Relaxed structures from a DFT study of interstitial H at the 1/2⟨110⟩ edge dislocation in Al (Fm-3m)

They can include metastable forms and reference structures, such as a clean host or a free molecule. Learned potentials proposed many of the starting structures, and made any amorphous part.

The defect in the dipole's cell (Al744H), relaxed in PBEsol with the first 498 atoms held:
745
Lattice="44.2214 0 0 0.0733 27.8419 2.4589 0 0 9.8355" pbc="T T T"
Al 5.705 1.381 0.748
Al 17.616 1.38 0.744
Al 8.663 1.494 0.717
Al 11.652 1.538 0.703
Al 14.649 1.497 0.713
Al 44.054 1.094 0.795
Al 2.763 1.239 0.775
Al 20.571 1.227 0.774
Al 29.549 7.71 0.784
Al 32.38 7.662 0.786
Al 35.214 7.672 0.785
Al 38.047 7.735 0.78
Al 26.724 7.805 0.781
Al 40.875 7.838 0.775
Al 23.913 7.932 0.781
Al 43.688 7.966 0.775
Al 2.254 8.104 0.787
Al 21.132 8.079 0.795
Al 18.395 8.247 0.841
Al 4.997 8.258 0.827
Al 7.69 8.405 0.917
Al 15.707 8.394 0.939
Al 10.361 8.413 1.019
Al 13.035 8.398 1.031
Al 7.086 3.719 1.524
Al 16.238 3.718 1.517
Al 10.112 3.793 1.476
Al 13.195 3.79 1.47
Al 39.597 3.172 1.621
Al 25.085 3.265 1.61
Al 42.499 3.298 1.605
Al 1.188 3.435 1.587
Al 22.164 3.411 1.589
Al 4.118 3.578 1.564
Al 19.221 3.568 1.561
Al 30.992 10.008 1.591
Al 33.796 9.988 1.591
Al 36.602 10.023 1.591
Al 28.193 10.083 1.593
Al 39.405 10.11 1.591
Al 25.406 10.202 1.598
Al 42.198 10.234 1.595
Al 0.751 10.38 1.605
Al 22.637 10.352 1.61
Al 3.505 10.539 1.625
Al 19.889 10.521 1.634
Al 0.529 17.454 1.637
Al 3.306 17.599 1.646
Al 20.097 17.596 1.641
Al 6.101 17.719 1.649
Al 17.312 17.719 1.646
Al 8.904 17.8 1.65
Al 11.71 17.828 1.65
Al 14.514 17.8 1.649
Al 6.241 10.697 1.658
Al 17.155 10.689 1.668
Al 8.977 10.79 1.696
Al 11.7 10.8 1.716
Al 14.421 10.78 1.704
Al 11.655 6.036 2.095
Al 8.524 6.027 2.199
Al 14.783 6.018 2.173
Al 5.454 5.922 2.335
Al 17.883 5.912 2.322
Al 29.497 5.393 2.436
Al 35.23 5.352 2.439
Al 38.097 5.42 2.431
Al 26.625 5.492 2.425
Al 40.967 5.527 2.42
Al 23.745 5.62 2.411
Al 43.842 5.652 2.407
Al 2.512 5.784 2.388
Al 20.845 5.761 2.386
Al 40.745 12.508 2.413
Al 24.095 12.63 2.425
Al 43.51 12.657 2.426
Al 2.047 12.819 2.445
Al 21.346 12.799 2.448
Al 1.468 26.739 2.443
Al 4.394 26.88 2.424
Al 19.069 26.879 2.423
Al 7.321 27.003 2.404
Al 16.133 27.007 2.401
Al 4.802 12.976 2.467
Al 18.598 12.964 2.473
Al 7.563 13.094 2.491
Al 10.326 13.146 2.512
Al 13.083 13.143 2.515
Al 15.841 13.085 2.497
Al 1.818 19.867 2.466
Al 4.633 19.992 2.464
Al 18.784 19.995 2.46
Al 7.463 20.091 2.46
Al 10.297 20.148 2.455
Al 13.13 20.15 2.454
Al 15.961 20.096 2.456
Al 42.76 26.595 2.463
Al 22.045 1.147 3.245
Al 1.297 1.166 3.244
Al 4.233 1.311 3.221
Al 19.095 1.305 3.219
Al 7.181 1.444 3.191
Al 16.135 1.446 3.186
Al 10.153 1.526 3.166
Al 13.155 1.528 3.164
Al 30.964 7.679 3.245
Al 33.797 7.66 3.245
Al 36.631 7.697 3.241
Al 28.135 7.753 3.241
Al 39.463 7.782 3.236
Al 25.316 7.866 3.239
Al 42.284 7.9 3.233
Al 0.865 8.034 3.237
Al 22.517 8.003 3.244
Al 42.077 14.936 3.246
Al 42.591 1.023 3.263
Al 3.632 8.179 3.261
Al 19.757 8.16 3.271
Al 6.349 8.34 3.325
Al 17.047 8.333 3.343
Al 0.611 15.098 3.266
Al 22.78 15.08 3.26
Al 20.027 15.244 3.281
Al 3.373 15.255 3.282
Al 6.145 15.385 3.292
Al 17.263 15.379 3.293
Al 8.927 15.467 3.3
Al 11.709 15.494 3.305
Al 14.488 15.464 3.302
Al 0.233 22.114 3.297
Al 3.112 22.243 3.283
Al 20.329 22.245 3.282
Al 5.983 22.359 3.272
Al 8.851 22.444 3.263
Al 14.583 22.448 3.261
Al 17.453 22.364 3.269
Al 11.717 22.477 3.258
Al 9.027 8.428 3.433
Al 11.697 8.394 3.499
Al 14.37 8.41 3.452
Al 11.652 3.796 3.923
Al 2.65 3.506 4.036
Al 20.697 3.488 4.035
Al 17.735 3.647 4
Al 5.596 3.651 4.005
Al 8.59 3.769 3.958
Al 14.726 3.768 3.95
Al 32.394 9.991 4.05
Al 35.199 9.999 4.049
Al 38.005 10.061 4.05
Al 41.047 3.233 4.072
Al 23.627 3.337 4.059
Al 43.952 3.366 4.055
Al 29.592 10.04 4.051
Al 26.798 10.138 4.054
Al 40.803 10.168 4.051
Al 24.019 10.274 4.062
Al 43.587 10.305 4.057
Al 21.261 10.434 4.079
Al 2.13 10.458 4.072
Al 4.874 10.62 4.099
Al 18.521 10.609 4.109
Al 15.787 10.747 4.146
Al 7.609 10.757 4.136
Al 43.371 17.377 4.088
Al 1.915 17.529 4.102
Al 21.483 17.522 4.095
Al 4.702 17.663 4.107
Al 18.706 17.662 4.103
Al 7.502 17.765 4.108
Al 10.307 17.821 4.109
Al 13.113 17.821 4.108
Al 15.914 17.766 4.107
Al 1.567 24.467 4.101
Al 4.472 24.598 4.084
Al 18.979 24.6 4.082
Al 7.372 24.71 4.068
Al 16.072 24.715 4.065
Al 10.271 24.779 4.057
Al 13.17 24.782 4.056
Al 10.341 10.801 4.169
Al 13.059 10.794 4.173
Al 10.096 6.039 4.586
Al 13.213 6.032 4.57
Al 6.968 5.985 4.738
Al 16.353 5.978 4.715
Al 19.376 5.836 4.822
Al 3.973 5.853 4.828
Al 11.724 27.094 4.846
Al 28.062 5.438 4.89
Al 36.663 5.38 4.894
Al 39.532 5.47 4.885
Al 25.187 5.554 4.878
Al 42.403 5.588 4.873
Al 1.063 5.718 4.858
Al 22.299 5.689 4.859
Al 39.358 12.445 4.867
Al 25.473 12.552 4.875
Al 42.129 12.58 4.878
Al 0.669 12.738 4.894
Al 22.72 12.714 4.894
Al 3.424 12.899 4.914
Al 19.973 12.884 4.919
Al 6.181 13.042 4.938
Al 17.221 13.032 4.944
Al 0.419 19.799 4.922
Al 3.223 19.931 4.925
Al 20.191 19.933 4.919
Al 6.047 20.046 4.921
Al 17.374 20.05 4.917
Al 8.88 20.126 4.916
Al 14.546 20.129 4.914
Al 11.713 20.156 4.913
Al 44.226 26.667 4.911
Al 2.931 26.811 4.892
Al 20.538 26.804 4.893
Al 5.857 26.946 4.872
Al 17.601 26.947 4.871
Al 8.787 27.05 4.854
Al 14.664 27.054 4.852
Al 8.945 13.128 4.961
Al 14.462 13.121 4.967
Al 11.705 13.151 4.976
Al 8.663 1.494 5.635
Al 11.652 1.538 5.621
Al 14.649 1.497 5.631
Al 44.054 1.094 5.713
Al 2.763 1.239 5.692
Al 20.571 1.227 5.692
Al 5.705 1.381 5.666
Al 17.616 1.38 5.662
Al 29.549 7.71 5.702
Al 32.38 7.662 5.704
Al 35.214 7.672 5.702
Al 38.047 7.735 5.698
Al 26.724 7.805 5.698
Al 40.875 7.838 5.693
Al 23.913 7.932 5.698
Al 43.688 7.966 5.693
Al 2.254 8.104 5.704
Al 21.132 8.079 5.712
Al 4.997 8.258 5.745
Al 43.454 15.017 5.716
Al 1.99 15.178 5.734
Al 21.405 15.164 5.73
Al 4.758 15.325 5.746
Al 18.647 15.317 5.747
Al 1.674 22.179 5.749
Al 4.548 22.304 5.736
Al 18.89 22.308 5.734
Al 7.418 22.407 5.726
Al 16.018 22.412 5.723
Al 10.284 22.468 5.719
Al 13.15 22.47 5.718
Al 18.395 8.247 5.759
Al 7.69 8.405 5.835
Al 7.536 15.433 5.756
Al 15.876 15.428 5.757
Al 10.318 15.488 5.762
Al 13.099 15.486 5.763
Al 10.361 8.413 5.937
Al 13.035 8.397 5.948
Al 15.707 8.394 5.856
Al 7.086 3.719 6.442
Al 16.238 3.718 6.435
Al 10.112 3.792 6.393
Al 13.195 3.789 6.388
Al 39.597 3.172 6.539
Al 25.085 3.265 6.528
Al 42.499 3.298 6.522
Al 1.188 3.435 6.505
Al 22.164 3.411 6.507
Al 4.118 3.578 6.481
Al 19.221 3.568 6.479
Al 30.992 10.008 6.509
Al 33.796 9.988 6.508
Al 36.602 10.023 6.508
Al 28.193 10.083 6.511
Al 39.405 10.11 6.509
Al 25.406 10.202 6.516
Al 42.198 10.234 6.512
Al 0.751 10.38 6.522
Al 22.637 10.352 6.528
Al 3.505 10.539 6.543
Al 20.435 24.532 6.55
Al 5.922 24.658 6.534
Al 17.525 24.662 6.532
Al 8.822 24.752 6.52
Al 11.72 24.79 6.514
Al 14.621 24.756 6.518
Al 19.889 10.521 6.552
Al 6.241 10.697 6.576
Al 17.155 10.689 6.586
Al 8.977 10.79 6.614
Al 11.7 10.8 6.634
Al 14.421 10.78 6.622
Al 0.529 17.454 6.555
Al 3.306 17.599 6.564
Al 20.097 17.596 6.559
Al 6.101 17.719 6.567
Al 17.312 17.719 6.564
Al 8.904 17.8 6.567
Al 11.71 17.828 6.567
Al 14.514 17.8 6.566
Al 0.112 24.398 6.568
Al 3.02 24.534 6.551
Al 11.655 6.036 7.013
Al 8.525 6.027 7.116
Al 14.782 6.018 7.09
Al 17.883 5.912 7.24
Al 38.097 5.42 7.349
Al 26.625 5.492 7.343
Al 40.967 5.527 7.338
Al 23.745 5.62 7.328
Al 43.842 5.652 7.325
Al 2.512 5.784 7.306
Al 20.845 5.761 7.304
Al 5.454 5.922 7.253
Al 40.745 12.508 7.331
Al 24.095 12.63 7.343
Al 43.51 12.657 7.344
Al 4.394 26.88 7.342
Al 19.069 26.879 7.341
Al 7.321 27.003 7.321
Al 16.133 27.007 7.319
Al 10.255 27.081 7.307
Al 13.195 27.084 7.307
Al 29.497 5.393 7.354
Al 35.23 5.352 7.356
Al 2.047 12.819 7.362
Al 21.346 12.799 7.365
Al 4.802 12.976 7.385
Al 18.598 12.964 7.391
Al 7.563 13.094 7.408
Al 10.326 13.146 7.43
Al 13.083 13.143 7.433
Al 15.841 13.085 7.415
Al 1.818 19.867 7.383
Al 4.633 19.992 7.382
Al 18.784 19.995 7.377
Al 7.463 20.091 7.377
Al 10.297 20.148 7.373
Al 13.13 20.15 7.372
Al 15.961 20.096 7.374
Al 42.76 26.595 7.38
Al 1.468 26.739 7.361
Al 4.233 1.311 8.139
Al 19.095 1.305 8.136
Al 7.181 1.444 8.108
Al 16.135 1.446 8.104
Al 10.153 1.526 8.083
Al 13.154 1.528 8.081
Al 42.591 1.023 8.18
Al 22.045 1.147 8.163
Al 1.297 1.166 8.161
Al 30.964 7.68 8.162
Al 33.797 7.66 8.162
Al 36.631 7.697 8.159
Al 28.135 7.753 8.158
Al 39.463 7.782 8.153
Al 25.316 7.866 8.156
Al 42.284 7.9 8.15
Al 0.865 8.034 8.155
Al 22.518 8.003 8.161
Al 3.632 8.179 8.178
Al 19.757 8.159 8.188
Al 6.349 8.34 8.242
Al 42.077 14.936 8.164
Al 0.611 15.098 8.184
Al 22.78 15.08 8.178
Al 20.027 15.244 8.198
Al 3.373 15.255 8.199
Al 6.145 15.385 8.21
Al 17.263 15.379 8.211
Al 8.927 15.467 8.218
Al 11.709 15.494 8.223
Al 14.488 15.464 8.22
Al 0.233 22.114 8.215
Al 3.112 22.243 8.201
Al 20.329 22.245 8.2
Al 5.983 22.359 8.19
Al 8.851 22.444 8.18
Al 14.583 22.448 8.178
Al 17.453 22.364 8.187
Al 11.717 22.477 8.176
Al 17.047 8.334 8.26
Al 9.026 8.428 8.35
Al 11.697 8.394 8.416
Al 14.37 8.41 8.369
Al 11.652 3.796 8.841
Al 17.735 3.647 8.917
Al 5.597 3.651 8.922
Al 8.59 3.769 8.875
Al 14.726 3.768 8.867
Al 41.047 3.233 8.989
Al 23.627 3.337 8.976
Al 43.952 3.366 8.972
Al 2.649 3.506 8.953
Al 20.697 3.488 8.953
Al 29.592 10.04 8.968
Al 32.394 9.991 8.967
Al 35.199 9.999 8.967
Al 26.798 10.138 8.971
Al 38.005 10.061 8.967
Al 40.803 10.168 8.969
Al 24.019 10.274 8.979
Al 43.587 10.305 8.975
Al 21.261 10.434 8.996
Al 2.13 10.458 8.99
Al 4.874 10.62 9.017
Al 18.522 10.609 9.026
Al 43.371 17.377 9.005
Al 1.915 17.529 9.019
Al 21.483 17.522 9.012
Al 4.702 17.663 9.024
Al 18.706 17.662 9.021
Al 7.502 17.765 9.025
Al 10.307 17.821 9.026
Al 13.113 17.821 9.025
Al 15.914 17.766 9.024
Al 1.567 24.467 9.018
Al 4.472 24.598 9.001
Al 18.979 24.6 8.999
Al 7.372 24.71 8.985
Al 16.072 24.715 8.983
Al 10.271 24.779 8.975
Al 13.17 24.782 8.974
Al 15.787 10.747 9.063
Al 7.609 10.757 9.053
Al 10.341 10.801 9.086
Al 13.059 10.794 9.09
Al 10.095 6.039 9.503
Al 13.213 6.032 9.488
Al 16.352 5.978 9.631
Al 19.376 5.836 9.739
Al 3.973 5.853 9.745
Al 6.968 5.985 9.654
Al 28.062 5.438 9.807
Al 36.663 5.38 9.811
Al 39.532 5.47 9.802
Al 25.187 5.554 9.795
Al 42.403 5.588 9.79
Al 1.063 5.718 9.775
Al 22.299 5.689 9.777
Al 39.358 12.445 9.784
Al 25.473 12.552 9.792
Al 42.129 12.58 9.795
Al 0.669 12.738 9.811
Al 22.72 12.714 9.812
Al 3.424 12.899 9.832
Al 19.973 12.884 9.837
Al 0.419 19.799 9.839
Al 3.223 19.932 9.842
Al 20.191 19.933 9.836
Al 6.047 20.046 9.838
Al 17.374 20.05 9.834
Al 8.88 20.126 9.833
Al 14.546 20.129 9.831
Al 11.713 20.156 9.83
Al 44.226 26.667 9.828
Al 2.931 26.811 9.81
Al 20.538 26.804 9.81
Al 5.857 26.946 9.79
Al 17.601 26.948 9.788
Al 8.787 27.05 9.771
Al 11.724 27.094 9.764
Al 14.664 27.054 9.77
Al 6.181 13.042 9.855
Al 17.221 13.032 9.861
Al 8.945 13.128 9.878
Al 14.462 13.122 9.884
Al 11.705 13.151 9.893
Al 43.454 15.017 10.633
Al 21.405 15.164 10.648
Al 7.418 22.407 10.643
Al 16.018 22.412 10.64
Al 10.284 22.468 10.636
Al 13.15 22.47 10.635
Al 1.99 15.178 10.651
Al 4.758 15.325 10.664
Al 18.647 15.317 10.664
Al 7.536 15.433 10.673
Al 15.876 15.428 10.674
Al 10.318 15.488 10.68
Al 13.099 15.486 10.681
Al 1.674 22.179 10.666
Al 4.548 22.304 10.654
Al 18.89 22.308 10.651
Al 17.525 24.662 11.449
Al 8.822 24.751 11.437
Al 11.72 24.79 11.431
Al 14.621 24.756 11.435
Al 0.112 24.398 11.485
Al 3.02 24.534 11.468
Al 20.435 24.532 11.468
Al 5.922 24.658 11.452
Al 10.255 27.081 12.225
Al 13.195 27.084 12.224
Al 32.329 0.721 0.845
Al 35.264 0.734 0.841
Al 29.394 0.791 0.831
Al 38.2 0.829 0.829
Al 26.456 0.922 0.814
Al 41.129 0.955 0.812
Al 23.515 1.072 0.796
Al 31.075 17.013 1.546
Al 33.8 16.994 1.536
Al 30.899 3.048 1.636
Al 33.798 3.022 1.64
Al 27.997 3.139 1.624
Al 36.695 3.072 1.633
Al 36.526 17.022 1.56
Al 28.344 17.114 1.577
Al 39.258 17.14 1.592
Al 25.612 17.279 1.607
Al 41.995 17.299 1.62
Al 22.865 17.443 1.629
Al 32.47 19.372 2.248
Al 29.804 19.401 2.327
Al 35.13 19.366 2.272
Al 32.365 5.34 2.438
Al 32.404 12.32 2.398
Al 35.187 12.328 2.4
Al 29.625 12.374 2.402
Al 37.97 12.392 2.405
Al 26.854 12.482 2.41
Al 37.799 19.426 2.356
Al 27.111 19.555 2.404
Al 40.497 19.581 2.427
Al 24.373 19.718 2.445
Al 22.005 26.729 2.444
Al 43.249 19.729 2.457
Al 21.594 19.864 2.459
Al 30.887 26.302 2.509
Al 33.869 26.269 2.517
Al 36.87 26.337 2.511
Al 27.904 26.425 2.487
Al 39.825 26.458 2.485
Al 24.947 26.578 2.464
Al 31.039 14.679 3.199
Al 33.796 14.655 3.192
Al 36.56 14.688 3.207
Al 28.278 14.766 3.217
Al 39.322 14.79 3.226
Al 25.527 14.913 3.238
Al 30.861 0.743 3.297
Al 33.797 0.711 3.303
Al 27.928 0.849 3.279
Al 36.732 0.772 3.293
Al 39.664 0.888 3.279
Al 24.987 0.995 3.264
Al 26.12 21.965 3.325
Al 41.56 21.982 3.322
Al 23.209 22.109 3.297
Al 29.162 21.822 3.444
Al 38.602 21.849 3.389
Al 35.469 21.765 3.562
Al 32.36 21.721 3.678
Al 29.709 17.048 4.021
Al 32.439 17.005 3.997
Al 35.16 16.999 4.006
Al 37.892 17.071 4.036
Al 32.349 3.025 4.097
Al 35.246 3.037 4.096
Al 29.449 3.086 4.089
Al 38.145 3.118 4.086
Al 26.543 3.199 4.075
Al 26.978 17.192 4.051
Al 40.625 17.218 4.067
Al 24.24 17.361 4.078
Al 27.782 24.153 4.142
Al 39.939 24.189 4.144
Al 24.819 24.314 4.118
Al 42.876 24.329 4.118
Al 21.891 24.462 4.1
Al 30.826 24.004 4.182
Al 33.877 23.992 4.203
Al 36.954 24.055 4.178
Al 31.125 19.378 4.737
Al 33.799 19.393 4.705
Al 36.461 19.38 4.766
Al 28.455 19.467 4.827
Al 33.797 5.338 4.898
Al 30.932 5.359 4.897
Al 31.013 12.341 4.859
Al 33.796 12.318 4.856
Al 28.238 12.422 4.865
Al 36.579 12.353 4.861
Al 39.141 19.5 4.858
Al 25.747 19.639 4.889
Al 41.867 19.656 4.905
Al 22.988 19.793 4.914
Al 29.398 26.345 4.95
Al 26.427 26.496 4.932
Al 41.294 26.526 4.931
Al 23.476 26.652 4.912
Al 32.375 26.26 4.981
Al 35.372 26.284 4.971
Al 38.347 26.39 4.956
Al 29.394 0.79 5.747
Al 38.199 0.828 5.746
Al 26.456 0.921 5.73
Al 41.129 0.955 5.73
Al 23.515 1.072 5.713
Al 29.657 14.715 5.667
Al 32.418 14.658 5.652
Al 35.178 14.663 5.657
Al 37.942 14.731 5.675
Al 26.901 14.835 5.686
Al 40.7 14.86 5.696
Al 24.154 14.996 5.709
Al 21.764 22.178 5.746
Al 32.33 0.714 5.756
Al 35.264 0.734 5.758
Al 27.589 21.891 5.802
Al 40.094 21.915 5.806
Al 24.656 22.039 5.766
Al 43.014 22.048 5.764
Al 37.087 21.797 5.903
Al 30.733 21.773 6.017
Al 33.919 21.755 6.101
Al 27.997 3.139 6.541
Al 36.695 3.072 6.55
Al 31.076 17.015 6.464
Al 33.797 16.996 6.454
Al 36.526 17.023 6.477
Al 28.342 17.111 6.496
Al 39.258 17.14 6.511
Al 25.611 17.278 6.525
Al 41.995 17.298 6.538
Al 22.864 17.443 6.546
Al 30.9 3.048 6.552
Al 33.796 3.023 6.555
Al 29.274 24.08 6.612
Al 38.459 24.124 6.62
Al 26.288 24.24 6.588
Al 41.413 24.259 6.588
Al 23.35 24.389 6.567
Al 32.345 23.99 6.683
Al 35.447 24.017 6.651
Al 29.796 19.396 7.242
Al 32.46 19.398 7.16
Al 35.127 19.367 7.181
Al 32.404 12.321 7.315
Al 35.188 12.327 7.317
Al 29.624 12.373 7.32
Al 37.97 12.393 7.323
Al 26.854 12.482 7.328
Al 37.795 19.428 7.277
Al 27.111 19.558 7.325
Al 40.497 19.582 7.344
Al 32.365 5.341 7.357
Al 24.375 19.72 7.364
Al 43.249 19.728 7.375
Al 21.593 19.863 7.376
Al 30.878 26.291 7.428
Al 33.88 26.255 7.439
Al 36.865 26.333 7.425
Al 27.908 26.421 7.401
Al 39.825 26.459 7.402
Al 24.947 26.577 7.38
Al 22.005 26.729 7.361
Al 31.037 14.677 8.116
Al 33.798 14.651 8.109
Al 36.56 14.689 8.124
Al 28.278 14.768 8.135
Al 39.322 14.79 8.145
Al 30.861 0.746 8.211
Al 33.797 0.715 8.216
Al 36.733 0.774 8.212
Al 27.925 0.853 8.198
Al 39.665 0.89 8.197
Al 24.985 0.997 8.181
Al 25.527 14.914 8.157
Al 26.109 21.97 8.241
Al 41.562 21.982 8.238
Al 23.203 22.109 8.212
Al 29.047 21.823 8.286
Al 38.6 21.855 8.309
Al 35.57 21.768 8.418
Al 32.326 21.757 8.54
Al 32.439 16.997 8.91
Al 35.16 16.999 8.921
Al 29.709 17.051 8.938
Al 32.349 3.025 9.014
Al 35.245 3.038 9.014
Al 29.45 3.086 9.007
Al 38.145 3.118 9.004
Al 26.543 3.2 8.994
Al 37.892 17.073 8.954
Al 26.979 17.195 8.971
Al 40.625 17.219 8.985
Al 24.24 17.362 8.996
Al 24.813 24.316 9.035
Al 42.876 24.329 9.036
Al 21.891 24.462 9.018
Al 30.777 24.013 9.1
Al 33.913 23.982 9.135
Al 36.964 24.071 9.103
Al 27.769 24.167 9.066
Al 39.942 24.191 9.06
Al 33.791 19.386 9.612
Al 31.14 19.369 9.653
Al 36.455 19.382 9.69
Al 33.797 5.337 9.816
Al 30.932 5.359 9.815
Al 31.014 12.339 9.776
Al 33.795 12.316 9.774
Al 28.238 12.422 9.783
Al 36.579 12.353 9.779
Al 28.465 19.479 9.75
Al 39.139 19.504 9.773
Al 25.751 19.642 9.806
Al 41.867 19.656 9.823
Al 22.987 19.792 9.83
Al 26.424 26.5 9.849
Al 41.295 26.527 9.849
Al 23.476 26.653 9.829
Al 32.375 26.264 9.885
Al 35.373 26.287 9.896
Al 29.392 26.351 9.876
Al 38.35 26.394 9.873
Al 29.657 14.713 10.584
Al 32.418 14.657 10.57
Al 35.179 14.661 10.574
Al 37.942 14.731 10.593
Al 26.901 14.836 10.604
Al 40.7 14.86 10.613
Al 24.154 14.996 10.626
Al 27.562 21.899 10.736
Al 40.101 21.915 10.721
Al 24.646 22.039 10.683
Al 43.014 22.048 10.683
Al 21.763 22.178 10.665
Al 30.469 21.752 10.77
Al 37.092 21.804 10.837
Al 34.11 21.746 10.909
H 32.245 22.093 11.544
Al 38.461 24.124 11.539
Al 26.285 24.243 11.508
Al 41.413 24.26 11.506
Al 23.35 24.39 11.486
Al 32.335 24 11.555
Al 35.443 24.034 11.594
Al 29.278 24.094 11.557
